Relaxed crystal structures

Ca2GeO4 (Fd-3m), relaxed in r2SCAN:
{"group": "Fd-3m", "origin": 2, "cell": {"a": 8.975}, "sites": [["Ge", "8a", 0.125, 0.125, 0.125], ["Ca", "16d", 0.5, 0.5, 0.5], ["O", "32e", 0.2403, 0.2403, 0.2403]]}

Ca2SnO4 (Pnma), relaxed in r2SCAN:
{"group": "Pnma", "cell": {"a": 11.533, "b": 6.803, "c": 5.546}, "sites": [["Ca", "4a", 0, 0, 0], ["Ca", "4c", 0.2217, 0.25, 0.4935], ["Sn", "4c", 0.4013, 0.25, 0.9423], ["O", "4c", 0.0541, 0.25, 0.7224], ["O", "4c", 0.4069, 0.25, 0.2914], ["O", "8d", 0.166, 0.5258, 0.2665]]}

Li2WO4 (Fd-3m), relaxed in r2SCAN:
{"group": "Fd-3m", "origin": 2, "cell": {"a": 8.444}, "sites": [["W", "8a", 0.125, 0.125, 0.125], ["Li", "16d", 0.5, 0.5, 0.5], ["O", "32e", 0.247, 0.247, 0.247]]}

Li2CrO4 (Fd-3m), relaxed in r2SCAN:
{"group": "Fd-3m", "origin": 2, "cell": {"a": 8.153}, "sites": [["Cr", "8a", 0.125, 0.125, 0.125], ["Li", "16d", 0.5, 0.5, 0.5], ["O", "32e", 0.2417, 0.2417, 0.2417]]}

Zn2SiO4 (I-42d), relaxed in r2SCAN:
{"group": "I-42d", "cell": {"a": 7.013, "c": 6.441}, "sites": [["Zn", "8d", 0.1562, 0.25, 0.125], ["Si", "4b", 0, 0, 0.5], ["O", "16e", 0.307, 0.4849, 0.1421]]}

Na2CrO4 (Fddd), relaxed in r2SCAN:
{"group": "Fddd", "origin": 2, "cell": {"a": 6.148, "b": 12.512, "c": 9.908}, "sites": [["Cr", "8a", 0.125, 0.125, 0.125], ["Na", "16g", 0.125, 0.125, 0.4401], ["O", "32h", -0.0287, 0.0518, 0.2241]]}

Li2MoO4 (R-3), relaxed in r2SCAN:
{"group": "R-3", "cell": {"a": 14.31, "c": 9.537}, "sites": [["Li", "18f", 0.019, 0.2116, 0.4138], ["Li", "18f", 0.023, 0.2139, 0.0849], ["Mo", "18f", 0.0194, 0.215, 0.7494], ["O", "18f", 0.0014, 0.3283, 0.7482], ["O", "18f", 0.0875, 0.2137, 0.5953], ["O", "18f", 0.0895, 0.2151, 0.9028], ["O", "18f", 0.0985, 0.2087, 0.2498]]}

Li2MoO4 (I-42d), relaxed in r2SCAN:
{"group": "I-42d", "cell": {"a": 7.114, "c": 6.884}, "sites": [["Li", "8d", 0.1267, 0.25, 0.125], ["Mo", "4b", 0, 0, 0.5], ["O", "16e", 0.2961, 0.4719, 0.1444]]}
